Relaxed structures from a DFT study of the reaction Ti-O + HF → Ti-F + H-O of one molecule with one Ti-O bond in amorphous TiO2

They can include metastable forms, forms that only their symmetry keeps from distorting, and reference structures, such as a clean host or a free molecule. Many lattices were held, and may come from another functional. Learned potentials proposed many of the starting structures, and made any amorphous part.

A cell of the film with the gas or its products, at a minimum along the reaction's path (1 F, 1 H, 72 O and 36 Ti atoms), relaxed in r2SCAN+rVV10:
110
Lattice="10.6624 0.0997 0.0212 0.0999 10.5433 0.1123 0.0217 0.1179 11.0755" pbc="T T T"
O 4.388 5.945 0.112
Ti 6.993 3.595 0.166
O 7.469 5.643 0.328
O 0.244 9.023 0.3
O 3.224 9.053 0.414
Ti 9.099 6.432 0.571
H 2.08 1.182 0.776
Ti 5.089 8.806 0.929
O 9.607 1.163 0.973
O 10.284 5.127 1.021
Ti 9.807 2.939 1.088
F 1.567 0.496 1.241
Ti 9.384 9.922 1.261
O 5.595 3.848 1.532
Ti 1.65 8.669 1.524
Ti 1.394 5.021 1.711
O 9.068 7.885 1.712
O 1.554 6.895 1.761
O 0.845 3.066 1.913
O 8.083 3.483 1.867
Ti 4.732 5.541 1.935
O 5.921 9.888 2.086
O 4.519 7.477 2.285
O 3.276 4.936 2.744
O 0.3 9.174 2.848
O 2.714 9.344 2.97
O 8.657 10.012 3.033
Ti 6.643 3.43 3.116
O 4.144 1.058 3.239
O 6.124 5.484 3.33
O 6.906 1.639 3.411
O 9.667 2.151 3.507
O 0.795 4.812 3.541
O 9.073 6.109 3.522
Ti 5.69 0.177 3.582
Ti 9.368 8.122 3.551
O 1.663 1.324 3.774
Ti 0.596 2.853 3.818
Ti 3.732 8.095 3.937
Ti 8.666 0.777 4.337
O 4.788 3.289 4.349
O 7.686 7.907 4.315
Ti 1.291 10.05 4.322
O 5.142 9.011 4.475
O 7.589 3.959 4.65
Ti 7.44 5.972 4.603
Ti 3.411 1.704 4.756
Ti 3.748 4.604 4.936
Ti 10.348 5.633 4.901
O 3.852 6.531 4.94
O 10.54 7.539 4.963
O 7.166 10.33 5.134
O 10.263 10.389 5.092
O 2.163 8.611 5.172
O 2.405 3.35 5.313
O 10.445 3.677 5.48
O 4.792 0.86 5.675
Ti 6.755 8.654 5.823
O 2.183 0.544 5.908
O 8.788 5.581 6.015
O 6.321 6.723 5.951
O 8.483 1.633 6.142
O 1.195 5.615 6.114
Ti 8.47 3.597 6.325
Ti 1.272 7.533 6.496
O 4.486 4.79 6.683
O 8.292 8.873 6.886
Ti 4.61 6.904 6.951
O 5.249 8.759 7.013
Ti 1.05 3.983 7.155
O 2.868 7.156 7.282
Ti 5.066 0.278 7.372
O 7.081 3.799 7.356
Ti 8.677 0.228 7.603
Ti 1.543 0.379 7.6
O 1.152 9.149 7.58
O 10.561 7.233 7.823
O 10.388 1.085 7.856
O 9.89 3.773 7.856
O 1.834 2.43 8.035
O 5.131 2.049 8.077
Ti 5.345 3.792 8.122
Ti 8.912 7.741 8.301
O 6.837 10.498 8.255
O 3.559 10.565 8.328
O 1.566 4.861 8.61
O 7.373 6.835 8.706
O 4.735 6.494 8.777
O 9.491 9.441 8.909
O 8.323 1.393 9.074
Ti 9.825 2.529 9.188
O 3.779 4.115 9.24
Ti 0.617 8.565 9.48
O 6.22 4.452 9.724
O 1.561 10.286 9.666
Ti 2.237 3.204 9.779
Ti 3.093 5.899 9.802
O 1.939 7.366 9.853
Ti 6.234 6.421 10.021
Ti 6.845 0.498 10.074
O 9.684 7.306 10.134
Ti 3.329 10.592 10.219
O 0.471 2.694 10.407
O 8.796 3.45 10.542
O 5.206 10.296 10.463
O 3.036 1.768 10.66
O 6.539 1.996 10.988
O 2.203 4.715 11.111
O 6.234 7.95 11.052
O 8.019 10.013 11.178

A cell of the film after the reaction (1 F, 1 H, 72 O and 36 Ti atoms), relaxed in r2SCAN+rVV10:
110
Lattice="10.6624 0.0997 0.0212 0.0999 10.5433 0.1123 0.0217 0.1179 11.0755" pbc="T T T"
O 4.438 5.992 0.15
O 7.959 9.974 0.141
Ti 7.012 3.614 0.188
O 7.455 5.655 0.346
O 3.245 8.81 0.346
O 0.197 8.968 0.311
Ti 9.094 6.428 0.59
F 1.916 0.238 0.883
Ti 5.096 8.749 0.88
O 9.69 1.128 0.992
O 10.275 5.123 1.039
Ti 9.821 2.903 1.133
Ti 9.366 9.907 1.269
O 5.593 3.856 1.548
Ti 1.647 8.706 1.513
Ti 1.386 5.058 1.726
O 9.028 7.885 1.727
O 1.548 6.903 1.773
O 0.851 3.057 1.921
O 8.081 3.471 1.882
Ti 4.74 5.535 1.991
O 5.938 9.82 2.064
O 4.561 7.461 2.314
O 3.265 4.934 2.765
O 0.29 9.185 2.848
O 2.718 9.329 2.966
O 8.633 10.007 3.043
Ti 6.634 3.414 3.135
O 4.175 0.992 3.307
O 6.908 1.632 3.395
O 6.099 5.466 3.378
Ti 5.737 0.124 3.526
O 9.675 2.139 3.498
O 0.775 4.803 3.548
O 9.037 6.109 3.528
Ti 9.339 8.133 3.566
O 1.671 1.286 3.76
Ti 0.615 2.83 3.802
Ti 3.727 8.083 3.935
Ti 1.284 10.035 4.325
Ti 8.665 0.773 4.363
O 4.762 3.267 4.364
O 7.673 7.91 4.355
O 5.122 9.023 4.494
Ti 7.427 5.975 4.641
O 7.583 3.946 4.654
Ti 3.421 1.668 4.801
Ti 10.318 5.628 4.89
O 3.834 6.52 4.942
Ti 3.727 4.59 4.952
O 10.517 7.529 4.961
O 7.142 10.335 5.123
O 10.249 10.379 5.094
O 2.148 8.583 5.167
O 2.368 3.324 5.318
O 10.417 3.656 5.476
O 4.735 0.914 5.839
Ti 6.691 8.678 5.84
O 2.159 0.503 5.931
O 8.765 5.567 6.023
O 6.292 6.744 5.972
O 1.159 5.592 6.115
O 8.455 1.608 6.16
Ti 8.43 3.562 6.338
Ti 1.254 7.517 6.498
O 4.466 4.787 6.682
O 8.222 8.898 6.919
Ti 4.578 6.901 6.961
O 5.185 8.772 7.032
Ti 0.99 3.908 7.059
O 7.026 3.789 7.341
O 2.835 7.117 7.29
Ti 4.954 0.259 7.509
Ti 1.534 0.342 7.636
O 1.124 9.12 7.586
Ti 8.617 0.207 7.672
O 9.823 3.699 7.84
O 10.515 7.224 7.808
O 10.344 1.047 7.905
O 1.803 2.422 7.984
O 5.121 2.056 8.23
Ti 5.32 3.79 8.15
Ti 8.876 7.726 8.287
O 6.749 10.45 8.365
O 3.479 10.605 8.496
O 1.402 4.781 8.594
O 7.4 6.723 8.658
O 4.752 6.552 8.791
O 9.434 9.424 8.937
O 8.248 1.404 9.097
Ti 9.784 2.484 9.194
O 3.722 4.247 9.202
Ti 0.57 8.513 9.487
Ti 2.089 3.342 9.666
O 6.194 4.45 9.742
O 1.48 10.269 9.679
O 1.882 7.333 9.823
Ti 3.157 5.948 9.893
Ti 6.26 6.422 9.993
Ti 6.736 0.511 10.123
O 9.647 7.284 10.13
O 0.486 2.652 10.393
O 3.291 1.995 10.517
Ti 3.11 10.607 10.503
O 8.797 3.418 10.581
O 5.071 10.389 10.618
H 4.225 2.242 10.659
O 6.273 8.018 10.92
O 6.424 2.053 10.986
O 2.188 4.776 11.115

A cell of the film with the gas or its products, at a minimum along the reaction's path (1 F, 1 H, 72 O and 36 Ti atoms), relaxed in r2SCAN+rVV10:
110
Lattice="10.7919 -0.0655 -0.2693 -0.0672 10.9667 -0.2822 -0.2748 -0.2858 10.7165" pbc="T T T"
O 10.641 1.437 -0.172
O 9.648 9.494 -0.231
O 7.039 10.334 -0.072
O 8.367 5.286 0.014
O 1.198 6.494 0.007
Ti 3.189 10.058 0.016
O 1.538 10.64 0.098
O 2.665 2.564 0.233
Ti 7.237 3.364 0.163
Ti 6.582 6.61 0.239
Ti 4.164 3.607 0.427
O 5.954 4.846 0.451
Ti 10.646 10.758 0.554
O 4.247 0.579 0.759
Ti 1.006 2.869 0.803
O 6.758 1.638 0.972
O 5.495 7.792 1.044
O 3.241 6.561 1.33
O 10.328 6.033 1.413
O 3.282 9.341 1.718
O 9.209 0.659 1.774
O 8.186 3.482 1.778
O 7.703 6.898 1.836
O 1.761 4.364 1.926
Ti 7.421 0.024 2.036
Ti 8.775 5.3 2.031
Ti 1.534 6.289 1.982
O 4.57 3.566 2.242
O 0.454 10.171 2.519
O 5.837 10.194 2.488
O 0.51 2.314 2.554
Ti 4.973 8.667 2.559
Ti 9.213 2.199 3.002
O 1.487 7.801 3.031
O 8.316 9.576 2.962
O 9.959 4.047 3.146
O 7.452 1.391 3.333
Ti 2.211 9.621 3.346
Ti 1.174 3.813 3.644
Ti 7.876 7.718 3.653
Ti 10.035 9.924 3.732
O 1.071 5.664 3.93
O 8.428 5.831 3.885
O 5.987 7.652 3.874
O 9.895 8.007 3.867
Ti 4.547 3.837 3.982
O 3.961 5.649 4.137
O 3.727 8.649 4.088
O 2.925 0.294 4.186
O 10.12 0.915 4.173
O 2.762 3.149 4.471
O 5.023 2.051 4.699
Ti 0.723 7.356 4.818
O 8.659 2.759 4.863
O 6.154 4.331 4.883
O 1.06 9.436 4.868
Ti 9.511 4.652 4.987
Ti 6.847 1.713 5.095
Ti 4.182 7.093 5.125
Ti 3.165 1.485 5.457
O 0.326 3.548 5.474
O 7.953 8.2 5.5
O 10.348 6.219 5.718
O 9.731 10.258 5.73
O 7.111 0.097 5.83
Ti 10.493 1.869 5.775
O 2.408 7.186 5.753
O 1.403 1.114 6.282
O 8.474 4.76 6.473
Ti 8.057 9.742 6.47
Ti 6.595 4.636 6.613
O 4.869 5.859 6.681
O 4.244 0.781 6.819
O 6.657 2.627 6.776
Ti 0.782 10.297 6.925
O 4.365 8.224 6.957
Ti 9.054 6.759 7.089
O 0.62 8.344 7.228
O 9.624 2.116 7.322
O 3.696 3.227 7.311
O 7.141 6.437 7.287
O 2.609 9.87 7.386
Ti 4.594 10.13 7.548
Ti 2.315 7.956 7.595
O 6.417 9.174 7.724
O 8.863 8.46 7.813
Ti 5.252 2.279 7.931
F 0.797 4.183 8.032
H 1.31 4.997 7.978
Ti 5.76 7.365 8.032
Ti 3.953 4.871 8.089
O 2.455 6.085 8.142
O 5.753 4.171 8.336
O 0.171 0.13 8.549
O 8.346 -0.167 8.562
O 5.803 0.597 8.574
O 9.71 6.077 8.566
Ti 9.381 1.269 8.89
O 4.787 6.472 9.334
O 4.36 9.813 9.311
Ti 7.923 9.162 9.376
O 7.988 2.396 9.599
O 7.065 7.509 9.639
O 2.531 8.154 9.601
O 3.26 4.55 9.924
O 5.039 2.373 9.994
Ti 9.934 5.315 10.2
Ti 2.709 6.414 10.245
Ti 5.443 0.406 10.451
O -0.261 3.724 10.474

A cell of the film with the gas or its products, at a minimum along the reaction's path (1 F, 1 H, 72 O and 36 Ti atoms), relaxed in r2SCAN+rVV10:
110
Lattice="10.7919 -0.0655 -0.2693 -0.0672 10.9667 -0.2822 -0.2748 -0.2858 10.7165" pbc="T T T"
O 10.63 1.489 -0.183
O 9.649 9.54 -0.248
O 7.039 10.345 -0.075
O 8.39 5.27 -0.011
O 1.171 6.563 0.006
Ti 3.182 10.075 0.008
O 1.537 10.68 0.085
Ti 7.248 3.361 0.152
Ti 6.563 6.628 0.231
O 2.671 2.577 0.265
Ti 4.191 3.641 0.416
O 5.961 4.846 0.441
Ti 10.649 10.797 0.545
O 4.246 0.591 0.753
Ti 1.024 2.899 0.8
O 6.756 1.649 0.969
O 5.495 7.808 1.053
O 3.236 6.558 1.291
O 10.331 6.013 1.4
O 3.278 9.357 1.71
O 9.213 0.671 1.782
O 8.207 3.481 1.762
O 7.709 6.901 1.818
O 1.73 4.395 1.909
Ti 7.417 0.042 2.032
Ti 8.775 5.304 2.018
Ti 1.541 6.326 1.969
O 4.568 3.595 2.236
O 0.517 2.332 2.539
O 0.455 10.193 2.508
O 5.83 10.227 2.482
Ti 4.97 8.696 2.557
Ti 9.223 2.208 3.011
O 1.49 7.825 3.029
O 8.304 9.591 2.965
O 9.963 4.055 3.151
O 7.458 1.404 3.334
Ti 2.211 9.648 3.342
Ti 1.173 3.848 3.643
Ti 7.879 7.727 3.644
Ti 10.031 9.947 3.716
O 9.897 8.029 3.845
O 1.077 5.689 3.926
O 8.419 5.839 3.869
O 5.993 7.679 3.868
Ti 4.546 3.85 3.98
O 3.968 5.667 4.127
O 3.731 8.673 4.083
O 2.927 0.316 4.186
O 10.143 0.944 4.191
O 2.758 3.166 4.45
O 5.032 2.059 4.689
Ti 0.716 7.38 4.828
O 8.659 2.774 4.862
O 6.147 4.347 4.889
O 1.057 9.463 4.859
Ti 9.488 4.663 4.978
Ti 6.848 1.714 5.095
Ti 4.191 7.108 5.114
Ti 3.171 1.51 5.463
O 0.327 3.594 5.5
O 7.968 8.166 5.508
O 10.324 6.238 5.697
O 2.417 7.201 5.732
O 9.717 10.248 5.717
O 7.107 0.091 5.824
Ti 10.519 1.907 5.793
O 1.41 1.118 6.276
O 8.461 4.769 6.468
Ti 8.056 9.736 6.459
Ti 6.574 4.644 6.624
O 4.862 5.877 6.684
O 4.246 0.775 6.809
O 6.666 2.63 6.778
Ti 0.784 10.302 6.906
O 4.357 8.236 6.953
Ti 9.04 6.77 7.069
O 3.729 3.224 7.186
O 0.616 8.347 7.178
O 9.6 2.137 7.319
O 7.138 6.429 7.317
O 2.6 9.882 7.388
Ti 4.59 10.133 7.546
Ti 2.315 7.957 7.574
O 6.414 9.165 7.729
O 8.867 8.452 7.818
Ti 5.251 2.287 7.912
Ti 3.873 4.855 8.044
Ti 5.739 7.359 8.034
F 1.237 3.489 8.133
O 2.484 6.128 8.142
O 5.702 4.172 8.324
O 8.333 -0.173 8.535
O 0.157 0.139 8.529
O 9.749 6.048 8.531
O 5.798 0.601 8.568
Ti 9.38 1.252 8.869
H 0.704 3.664 8.914
O 4.358 9.819 9.311
O 4.791 6.487 9.353
Ti 7.913 9.165 9.371
O 7.991 2.394 9.589
O 2.515 8.181 9.591
O 7.077 7.511 9.651
O 3.257 4.551 9.901
O 5.034 2.376 9.986
Ti 9.933 5.34 10.174
Ti 2.676 6.433 10.196
O -0.111 3.779 10.285
Ti 5.438 0.413 10.444

A cell of the film with the gas or its products, at a minimum along the reaction's path (1 F, 1 H, 72 O and 36 Ti atoms), relaxed in r2SCAN+rVV10:
110
Lattice="10.7919 -0.0655 -0.2693 -0.0672 10.9667 -0.2822 -0.2748 -0.2858 10.7165" pbc="T T T"
O 10.576 1.467 -0.168
O 9.655 9.507 -0.235
O 8.403 5.26 -0.002
O 1.233 6.5 0.021
O 7.038 10.315 -0.047
Ti 3.186 10.096 0.069
O 1.541 10.72 0.129
O 2.663 2.569 0.21
Ti 7.24 3.352 0.161
Ti 6.583 6.625 0.274
Ti 4.174 3.623 0.391
O 5.971 4.836 0.42
Ti 10.64 10.778 0.564
O 4.258 0.599 0.821
Ti 1.01 2.879 0.764
O 6.779 1.627 0.977
O 5.511 7.8 1.116
O 3.281 6.505 1.35
O 10.347 6.009 1.397
O 9.217 0.634 1.807
O 8.22 3.456 1.754
O 7.732 6.89 1.816
O 3.281 9.342 1.753
O 1.737 4.351 1.91
Ti 8.798 5.282 2
Ti 1.538 6.282 1.964
Ti 7.415 0.002 2.053
O 4.55 3.607 2.213
O 0.504 2.304 2.529
O 0.456 10.173 2.534
O 5.827 10.219 2.524
Ti 4.973 8.679 2.614
Ti 9.222 2.188 3.008
O 1.492 7.796 3.008
O 8.302 9.577 2.994
O 9.959 4.031 3.15
O 7.469 1.386 3.339
Ti 2.211 9.646 3.381
Ti 1.163 3.786 3.625
Ti 7.87 7.708 3.647
Ti 10.038 9.939 3.736
O 9.897 8.007 3.828
O 1.052 5.654 3.912
O 8.42 5.81 3.852
O 6.038 7.679 3.863
Ti 4.507 3.84 3.96
O 3.877 5.652 4.15
O 3.711 8.627 4.139
O 2.929 0.294 4.2
O 10.145 0.927 4.208
O 2.751 3.121 4.429
O 5.064 2.054 4.644
Ti 0.686 7.329 4.743
O 8.657 2.762 4.868
O 6.07 4.404 4.896
O 1.043 9.424 4.887
Ti 9.464 4.656 4.979
Ti 6.864 1.676 5.093
Ti 4.012 7.059 5.207
Ti 3.236 1.486 5.503
O 0.315 3.594 5.493
O 8.008 8.11 5.54
O 10.298 6.24 5.727
O 7.144 0.06 5.834
Ti 10.527 1.916 5.796
O 2.288 7.198 5.841
O 9.726 10.238 5.75
O 1.436 1.143 6.291
O 8.373 4.799 6.428
Ti 8.073 9.697 6.481
Ti 6.461 4.636 6.628
O 4.38 0.619 6.71
O 4.639 5.784 6.738
O 6.715 2.636 6.759
Ti 0.77 10.358 6.937
O 3.863 2.965 6.995
O 4.306 8.208 7.006
Ti 8.952 6.712 7.054
O 9.67 2.197 7.347
O 7.003 6.395 7.321
O 0.593 8.468 7.382
O 2.604 9.953 7.433
F 1.872 4.002 7.636
Ti 4.64 10.108 7.572
Ti 2.273 8.114 7.69
O 6.391 9.13 7.74
O 8.821 8.399 7.847
Ti 5.338 2.222 7.901
Ti 3.629 4.613 7.918
H 1.502 5.661 8.014
Ti 5.658 7.338 8.099
O 2.302 6.187 8.236
O 5.538 4.111 8.294
O 8.358 -0.194 8.545
O 9.741 6.006 8.496
O 0.165 0.212 8.55
O 5.835 0.554 8.605
Ti 9.365 1.281 8.878
O 4.703 6.565 9.446
Ti 7.917 9.145 9.387
O 4.344 9.829 9.355
O 7.934 2.401 9.543
O 7.048 7.487 9.664
O 2.509 8.195 9.671
O 3.26 4.543 9.861
O 5.028 2.341 9.999
Ti 9.973 5.321 10.159
O -0.167 3.743 10.341
Ti 2.811 6.437 10.287
Ti 5.434 0.399 10.482

A cell of the film after the reaction (1 F, 1 H, 72 O and 36 Ti atoms), relaxed in r2SCAN+rVV10:
110
Lattice="10.7919 -0.0655 -0.2693 -0.0672 10.9667 -0.2822 -0.2748 -0.2858 10.7165" pbc="T T T"
O 10.586 1.459 -0.156
O 9.604 9.484 -0.238
Ti 3.159 10.074 0.019
O 7.016 10.306 -0.044
O 8.416 5.261 0.058
O 1.175 6.56 0.102
O 1.509 10.687 0.11
Ti 7.227 3.345 0.203
O 2.683 2.573 0.26
Ti 6.68 6.61 0.341
Ti 4.15 3.684 0.39
O 5.965 4.882 0.379
Ti 10.614 10.739 0.551
O 4.225 0.578 0.806
Ti 1.019 2.854 0.811
O 6.771 1.602 1.013
O 5.457 7.732 1.019
O 3.253 6.482 1.345
O 10.347 5.968 1.477
O 3.259 9.289 1.689
O 9.2 0.619 1.807
O 8.181 3.458 1.819
O 7.733 6.884 1.874
O 1.747 4.342 1.96
Ti 1.54 6.264 2.026
Ti 7.403 0.013 2.068
Ti 8.799 5.258 2.084
O 4.594 3.605 2.199
Ti 4.96 8.629 2.547
O 0.425 10.113 2.5
O 5.819 10.158 2.485
O 0.489 2.298 2.551
Ti 9.212 2.158 3.04
O 8.295 9.546 3.014
O 1.486 7.764 3.08
O 9.953 3.997 3.204
Ti 2.198 9.577 3.332
O 7.45 1.362 3.38
Ti 1.169 3.79 3.673
Ti 7.881 7.723 3.732
Ti 10.04 9.909 3.734
Ti 4.517 3.837 3.944
O 8.448 5.821 3.918
O 5.975 7.628 3.871
O 9.893 8.001 3.928
O 1.038 5.637 3.991
O 2.923 0.26 4.13
O 3.909 5.653 4.066
O 3.724 8.644 4.063
O 10.146 0.892 4.19
O 2.75 3.053 4.386
O 5.01 2.061 4.691
O 6.113 4.349 4.845
O 8.681 2.71 4.915
Ti 0.726 7.344 4.882
O 1.053 9.455 4.866
Ti 9.527 4.649 5.025
Ti 6.827 1.699 5.143
Ti 4.172 7.056 5.094
Ti 3.187 1.411 5.415
O 0.335 3.547 5.565
O 7.926 8.147 5.556
Ti 10.475 1.87 5.805
O 10.355 6.205 5.792
O 2.409 7.233 5.787
O 9.702 10.25 5.756
O 7.111 0.075 5.87
O 1.399 1.096 6.275
F 2.777 4.695 6.382
O 8.457 4.738 6.47
Ti 8.048 9.736 6.506
Ti 6.56 4.648 6.579
O 4.932 5.969 6.598
O 4.313 0.675 6.716
O 6.637 2.65 6.767
O 4.318 8.298 6.942
Ti 0.762 10.333 6.93
Ti 9.015 6.722 7.142
O 0.633 8.382 7.2
O 9.696 2.183 7.399
O 7.15 6.368 7.398
O 2.573 9.945 7.472
Ti 2.333 8.067 7.611
Ti 4.603 10.145 7.566
O 3.568 2.902 7.737
O 6.399 9.147 7.741
Ti 3.732 4.801 7.92
H 1.255 5.731 7.943
O 8.849 8.413 7.863
Ti 5.232 2.285 8.007
Ti 5.673 7.329 7.991
O 5.572 4.215 8.201
O 2.094 6.119 8.249
O 8.318 -0.187 8.566
O 0.127 0.136 8.564
O 5.775 0.595 8.631
O 9.804 5.993 8.558
Ti 9.361 1.258 8.91
O 4.478 6.509 9.106
Ti 7.853 9.133 9.389
O 4.346 9.813 9.35
O 7.945 2.406 9.607
O 2.478 8.183 9.62
O 6.948 7.476 9.653
O 3.164 4.572 9.865
O 5.079 2.395 10.069
Ti 9.974 5.308 10.234
Ti 2.719 6.436 10.28
O -0.134 3.748 10.394
Ti 5.415 0.392 10.501

A cell of the film with the gas or its products, at a minimum along the reaction's path (1 F, 1 H, 72 O and 36 Ti atoms), relaxed in r2SCAN+rVV10:
110
Lattice="10.7919 -0.0655 -0.2693 -0.0672 10.9667 -0.2822 -0.2748 -0.2858 10.7165" pbc="T T T"
O 10.535 1.456 -0.271
O 9.597 9.536 -0.259
O 8.35 5.245 -0.053
O 6.996 10.351 -0.115
O 1.125 6.54 -0.023
Ti 3.135 10.09 -0.006
O 1.474 10.681 0.037
Ti 7.186 3.359 0.147
O 2.588 2.549 0.219
Ti 6.524 6.614 0.22
Ti 4.112 3.628 0.392
O 5.912 4.831 0.415
Ti 10.589 10.811 0.513
Ti 0.947 2.866 0.747
O 4.193 0.599 0.758
O 6.725 1.638 0.946
O 5.428 7.771 1.028
O 3.183 6.509 1.284
O 10.287 5.971 1.352
O 8.17 3.466 1.734
O 3.217 9.318 1.665
O 7.667 6.879 1.775
O 9.196 0.629 1.852
O 1.64 4.349 1.873
Ti 1.482 6.29 1.938
Ti 7.368 0.002 2.014
Ti 8.733 5.281 1.984
O 4.486 3.636 2.199
O 5.77 10.194 2.428
O 0.471 2.275 2.5
Ti 4.915 8.659 2.535
O 0.414 10.232 2.507
O 1.415 7.811 2.967
O 8.23 9.586 2.969
Ti 9.163 2.181 3.065
O 9.932 4.02 3.129
O 7.395 1.331 3.314
Ti 2.136 9.642 3.28
Ti 1.102 3.777 3.608
Ti 7.829 7.702 3.634
Ti 9.942 9.999 3.697
O 8.398 5.833 3.822
O 5.958 7.672 3.812
O 9.861 8.069 3.786
Ti 4.469 3.91 3.944
O 1.019 5.656 3.886
O 2.984 0.27 4.024
O 3.829 5.697 4.106
O 3.661 8.64 4.054
O 10.063 1.055 4.38
O 2.712 3.15 4.414
O 5.021 2.112 4.597
O 8.362 2.95 4.695
Ti 0.638 7.329 4.732
O 1.029 9.478 4.85
O 6.017 4.471 4.87
Ti 9.416 4.614 4.956
Ti 6.821 1.73 5.065
Ti 4.04 7.123 5.127
Ti 3.237 1.454 5.31
O 0.234 3.561 5.503
O 7.915 8.097 5.49
O 10.255 6.265 5.665
O 9.662 10.115 5.663
O 7.106 0.094 5.81
O 2.283 7.224 5.75
O 1.562 1.057 6.129
Ti -0.109 1.952 6.329
O 8.377 4.811 6.44
Ti 8.012 9.716 6.418
Ti 6.486 4.676 6.595
O 4.289 0.755 6.707
O 6.556 2.673 6.718
O 4.757 5.888 6.68
Ti 0.815 10.288 6.78
O 4.272 8.245 6.948
Ti 8.952 6.755 7.017
O 9.287 2.21 7.166
O 3.638 3.211 7.253
O 7.041 6.439 7.315
O 0.567 8.457 7.312
O 2.566 9.923 7.377
Ti 4.563 10.157 7.519
Ti 2.252 7.971 7.625
O 6.349 9.176 7.699
O 8.79 8.429 7.801
Ti 5.188 2.308 7.896
F 0.963 3.199 8
Ti 3.824 4.87 8.041
Ti 5.66 7.374 8.03
O 0.118 0.536 8.115
O 2.393 6.123 8.144
O 5.641 4.184 8.312
O 8.336 -0.186 8.486
O 9.683 6.045 8.499
O 5.747 0.619 8.559
Ti 9.254 1.325 8.764
H 0.523 3.482 8.84
O 4.709 6.476 9.335
Ti 7.866 9.158 9.345
O 4.304 9.839 9.297
O 7.894 2.408 9.528
O 7 7.522 9.636
O 2.476 8.18 9.592
O 3.169 4.534 9.884
O 4.969 2.374 9.981
Ti 9.888 5.312 10.114
O -0.142 3.741 10.164
Ti 2.638 6.422 10.193
Ti 5.382 0.417 10.433

A cell of the film after the reaction (1 F, 1 H, 72 O and 36 Ti atoms), relaxed in r2SCAN+rVV10:
110
Lattice="10.7919 -0.0655 -0.2693 -0.0672 10.9667 -0.2822 -0.2748 -0.2858 10.7165" pbc="T T T"
O 10.567 1.406 -0.276
O 9.598 9.439 -0.254
O 6.984 10.341 -0.154
O 8.327 5.273 -0.026
O 1.131 6.525 0.009
Ti 3.132 10.107 -0.005
O 1.473 10.687 0.018
O 2.606 2.573 0.209
Ti 7.185 3.375 0.181
Ti 6.554 6.595 0.21
Ti 4.112 3.631 0.383
O 5.915 4.821 0.405
Ti 10.576 10.72 0.525
O 4.203 0.599 0.772
Ti 0.956 2.841 0.78
O 6.716 1.644 0.932
O 5.444 7.751 1.002
O 3.19 6.503 1.293
O 10.293 5.969 1.417
O 9.163 0.625 1.688
O 3.21 9.298 1.655
O 8.14 3.483 1.755
O 7.663 6.856 1.803
O 1.673 4.322 1.938
Ti 7.385 -0.031 1.988
Ti 8.729 5.263 2.033
Ti 1.497 6.257 1.97
O 4.501 3.655 2.193
O 5.779 10.15 2.399
O 0.505 2.233 2.516
Ti 4.927 8.622 2.522
O 0.412 10.148 2.47
O 8.267 9.556 2.926
O 1.443 7.774 3.01
Ti 9.215 2.074 3.08
O 9.948 3.944 3.165
O 7.406 1.274 3.295
Ti 2.144 9.611 3.257
Ti 1.103 3.733 3.641
Ti 7.846 7.706 3.626
Ti 9.971 9.982 3.736
O 5.958 7.651 3.795
O 9.865 7.999 3.824
Ti 4.477 3.941 3.931
O 1.001 5.618 3.93
O 8.413 5.796 3.86
O 2.986 0.257 3.987
O 3.808 5.709 4.113
O 3.668 8.647 4.057
O 10.008 0.879 4.155
O 2.74 3.142 4.421
O 5.057 2.119 4.557
O 8.384 2.889 4.724
Ti 0.617 7.275 4.751
O 6.024 4.487 4.857
O 1.028 9.528 4.851
Ti 6.87 1.716 5.043
Ti 9.433 4.543 4.963
Ti 4.021 7.138 5.137
Ti 3.343 1.445 5.232
O 7.872 8.157 5.461
O 0.265 3.576 5.615
O 10.252 6.227 5.714
O 9.69 10.105 5.704
O 7.145 0.103 5.824
O 2.271 7.253 5.772
O 1.635 1.152 6.138
Ti 8.031 9.707 6.425
O 8.403 4.703 6.507
Ti 6.476 4.682 6.584
O 4.335 0.759 6.677
O 6.596 2.671 6.708
O 4.767 5.909 6.677
Ti 0.801 10.349 6.713
O 4.281 8.268 6.949
Ti 0.559 2.375 7.018
Ti 8.985 6.709 7.073
O 3.701 3.234 7.194
H 8.961 3.324 7.219
O 7.065 6.433 7.255
O 0.567 8.547 7.333
O 2.559 9.965 7.316
O 9.501 2.504 7.369
Ti 4.586 10.176 7.501
Ti 2.248 8.029 7.634
O 6.369 9.183 7.716
O 8.802 8.404 7.794
Ti 5.222 2.317 7.883
Ti 3.823 4.89 8.045
Ti 5.676 7.368 8.001
O 0.18 0.734 8.083
O 2.416 6.158 8.138
F 1.35 3.376 8.234
O 5.662 4.196 8.298
O 8.42 -0.178 8.523
O 5.781 0.625 8.545
O 9.707 5.984 8.518
Ti 9.266 1.343 8.901
O 4.735 6.483 9.307
Ti 7.87 9.133 9.344
O 4.263 9.89 9.264
O 7.892 2.415 9.522
O 7.025 7.49 9.612
O 2.476 8.192 9.593
O 3.205 4.568 9.886
O 4.957 2.376 9.955
Ti 9.883 5.304 10.19
Ti 2.626 6.428 10.203
Ti 5.381 0.433 10.421
O -0.292 3.714 10.425
